Relaxed point defects in Sr2Fe2OSe2F2 (I4/mmm)

Each is one defect in a periodic cell, named by the atoms that it adds and removes. Nearby atoms may have rearranged, and its site needn't be the most stable one. Unless it was free, the lattice is the bulk crystal's, which may come from another functional.

One interstitial O atom (F16Fe16O9Se16Sr16), relaxed in r2SCAN with the lattice free:
73
Lattice="2.0323 -6.0958 9.4651 -6.0958 2.0323 9.4651 -12.1908 -12.1909 18.9301" pbc="T T T"
F -0.007 -2.033 4.739
F -2.05 0.01 4.739
Sr -2.051 -2.034 6.149
Se -4.071 -4.055 7.67
Se -0.012 -4.098 7.668
Se -4.114 0.005 7.668
O -2.058 -2.041 9.352
Fe -4.071 -6.075 9.482
O -2.039 -6.088 9.518
Fe -0.007 -6.097 9.501
Fe -6.092 -4.054 9.482
Fe -2.059 -4.059 9.482
O -6.105 -2.022 9.518
Fe -4.076 -2.043 9.482
Fe -6.114 0.009 9.501
Se -4.073 -4.056 11.28
Sr -2.052 -6.076 12.774
Sr -6.093 -2.035 12.774
Sr -6.18 -6.163 12.868
F -2.046 -8.121 14.193
F -4.079 -6.096 14.204
F -6.113 -4.062 14.204
F -8.138 -2.029 14.193
F -6.039 -8.116 14.358
F -8.133 -6.022 14.358
Sr -4.076 -4.06 15.604
Sr -8.136 -8.119 15.653
Sr -4.031 -8.12 15.675
Sr -8.137 -4.015 15.675
Se -10.184 -10.167 17.146
Se -6.092 -10.121 17.145
Se -10.137 -6.075 17.145
Se -6.092 -6.076 17.18
Fe -6.104 -12.125 18.843
Fe -10.175 -12.165 18.949
Fe -12.182 -10.159 18.949
Fe -8.155 -10.151 18.938
Fe -10.167 -8.138 18.938
O -12.203 -12.187 19.002
O -8.136 -8.119 18.966
Fe -6.105 -8.115 18.956
Fe -8.132 -6.088 18.956
Se -10.167 -10.151 20.749
Se -6.111 -10.213 20.739
Se -10.23 -6.094 20.739
Se -6.108 -6.091 20.771
Sr -8.151 -8.135 22.241
Sr -12.188 -12.171 22.263
Sr -8.068 -12.258 22.352
Sr -12.274 -8.051 22.352
F -10.161 -12.191 23.69
F -8.131 -10.154 23.678
F -12.208 -10.144 23.69
F -10.171 -8.114 23.678
F -8.204 -14.217 23.83
F -14.234 -8.187 23.83
Sr -10.16 -10.144 25.096
Sr -10.202 -14.231 25.165
Sr -14.247 -10.185 25.165
Se -12.204 -12.187 26.524
Fe -12.204 -14.276 28.305
O -10.158 -14.232 28.269
Fe -14.292 -12.187 28.305
Fe -10.109 -12.183 28.308
O -14.249 -10.142 28.269
O -10.154 -10.137 28.294
Se -12.202 -12.186 29.728
Se -12.2 -16.184 30.205
Se -16.2 -12.183 30.205
O -12.206 -12.189 31.538
Sr -14.159 -14.143 31.812
F -14.228 -16.247 33.139
F -16.264 -14.212 33.139
